Relaxed crystal structures

BaCr2P2 (I4/mmm), relaxed in PBE:
{"group": "I4/mmm", "cell": {"a": 3.819, "c": 13.293}, "sites": [["Ba", "2a", 0, 0, 0], ["Cr", "4d", 0, 0.5, 0.25], ["P", "4e", 0, 0, 0.3537]]}
